Relaxed crystal structures

Hf2MoHg (P4/mmm), relaxed in r2SCAN:
{"group": "P4/mmm", "cell": {"a": 3.417, "c": 6.724}, "sites": [["Hf", "2g", 0, 0, 0.2256], ["Mo", "1c", 0.5, 0.5, 0], ["Hg", "1d", 0.5, 0.5, 0.5]]}

Hf2MoHg (Fm-3m), relaxed in r2SCAN:
{"group": "Fm-3m", "cell": {"a": 6.767}, "sites": [["Hf", "8c", 0.25, 0.25, 0.25], ["Mo", "4a", 0, 0, 0], ["Hg", "4b", 0.5, 0.5, 0.5]]}

Ta5Mo11 (Pm), relaxed in r2SCAN:
{"group": "Pm", "cell": {"a": 6.39, "b": 6.375, "c": 6.392, "beta": 90.24}, "sites": [["Ta", "1a", 0, 0, 0], ["Ta", "1a", 0.0009, 0, 0.4919], ["Ta", "1b", 0.489, 0.5, 0.0023], ["Ta", "2c", 0.7431, 0.252, 0.7445], ["Mo", "1a", 0.4939, 0, 0.4937], ["Mo", "1a", 0.4936, 0, 0.9987], ["Mo", "1b", 0.4916, 0.5, 0.4949], ["Mo", "1b", 0.9957, 0.5, 0.9988], ["Mo", "1b", 0.9972, 0.5, 0.4937], ["Mo", "2c", 0.2464, 0.2513, 0.7459], ["Mo", "2c", 0.2472, 0.2514, 0.2489], ["Mo", "2c", 0.7444, 0.2512, 0.2479]]}

Ta5Mo11 (P4/mmm), relaxed in r2SCAN:
{"group": "P4/mmm", "cell": {"a": 3.185, "c": 25.66}, "sites": [["Ta", "1a", 0, 0, 0], ["Ta", "2h", 0.5, 0.5, 0.1879], ["Ta", "2g", 0, 0, 0.3762], ["Mo", "2h", 0.5, 0.5, 0.0642], ["Mo", "2g", 0, 0, 0.1237], ["Mo", "2g", 0, 0, 0.2522], ["Mo", "2h", 0.5, 0.5, 0.3116], ["Mo", "2h", 0.5, 0.5, 0.4393], ["Mo", "1b", 0, 0, 0.5]]}

WMo7 (P4/mmm), relaxed in r2SCAN:
{"group": "P4/mmm", "cell": {"a": 4.459, "c": 6.302}, "sites": [["W", "1a", 0, 0, 0], ["Mo", "1b", 0, 0, 0.5], ["Mo", "1c", 0.5, 0.5, 0], ["Mo", "1d", 0.5, 0.5, 0.5], ["Mo", "4i", 0, 0.5, 0.2503]]}
